Relaxed structures: F-43m GaAs(110) on P63mc InN(11-20)

3 cells of GaAs(110) on 2 of InN(11-20), with [001] along [0001]; the film is strained by +2.3% and +1.3% in the plane and −0.7% along its normal. The learned potential PET-MAD placed the film on the substrate, for up to three pairs of terminations. DFT then relaxed up to 6 Å on each side of the interface, with the rest of the substrate held and the rest of the film rigid, and the same atoms of each slab alone.

The strained slab of F-43m GaAs(110) alone (36 As and 36 Ga atoms), relaxed in r2SCAN+rVV10:
72
Lattice="5.723 0 0 0 12.2644 0 0 0 35.84" pbc="T T F"
As 0.814 3.052 6.801
As 0.814 7.141 6.801
As 0.814 11.229 6.801
Ga 1.992 1.009 7.454
Ga 1.992 5.098 7.454
Ga 1.992 9.186 7.454
Ga 5.271 3.057 8.924
Ga 5.271 7.145 8.924
Ga 5.271 11.233 8.924
As 3.86 1.013 9.006
As 3.86 5.101 9.006
As 3.86 9.189 9.006
Ga 2.388 1.016 10.994
As 0.966 3.06 10.969
Ga 2.388 5.104 10.994
As 0.966 7.148 10.969
Ga 2.388 9.192 10.994
As 0.966 11.236 10.969
As 3.849 1.016 12.964
Ga 5.26 3.059 12.964
As 3.849 5.104 12.964
Ga 5.26 7.147 12.964
As 3.849 9.192 12.964
Ga 5.26 11.236 12.964
Ga 2.398 1.015 14.947
As 0.988 3.06 14.947
Ga 2.398 5.103 14.947
As 0.988 7.148 14.947
Ga 2.398 9.191 14.947
As 0.988 11.236 14.947
As 3.849 1.016 16.93
Ga 5.26 3.059 16.93
As 3.849 5.104 16.93
Ga 5.26 7.147 16.93
As 3.849 9.192 16.93
Ga 5.26 11.236 16.93
Ga 2.398 1.015 18.913
As 0.988 3.06 18.913
Ga 2.398 5.103 18.913
As 0.988 7.148 18.913
Ga 2.398 9.191 18.913
As 0.988 11.236 18.913
As 3.849 1.016 20.896
Ga 5.26 3.059 20.896
As 3.849 5.104 20.896
Ga 5.26 7.147 20.896
As 3.849 9.192 20.896
Ga 5.26 11.236 20.896
Ga 2.398 1.015 22.88
As 0.988 3.06 22.88
Ga 2.398 5.103 22.88
As 0.988 7.148 22.88
Ga 2.398 9.191 22.88
As 0.988 11.236 22.88
As 3.833 1.017 24.873
Ga 5.255 3.06 24.85
As 3.833 5.105 24.873
Ga 5.255 7.148 24.85
As 3.833 9.193 24.873
Ga 5.255 11.236 24.85
As 0.998 3.057 26.84
As 0.998 7.146 26.84
As 0.998 11.234 26.84
Ga 2.411 1.013 26.918
Ga 2.411 5.101 26.918
Ga 2.411 9.189 26.918
Ga 4.851 3.053 28.389
Ga 4.851 7.141 28.389
Ga 4.851 11.23 28.389
As 3.672 1.009 29.039
As 3.672 5.097 29.039
As 3.672 9.185 29.039
